Relaxed crystal structures

Zr2Ta3Si4 (Pnma), relaxed in r2SCAN:
{"group": "Pnma", "cell": {"a": 6.676, "b": 13.025, "c": 6.835}, "sites": [["Zr", "8d", -0.0031, 0.0945, 0.1722], ["Ta", "8d", 0.163, 0.1238, 0.6729], ["Ta", "4c", 0.3375, 0.25, 0.9957], ["Si", "4c", 0.2041, 0.25, 0.3632], ["Si", "4c", 0.9602, 0.25, 0.8857], ["Si", "8d", 0.3303, 0.0384, 0.9634]]}
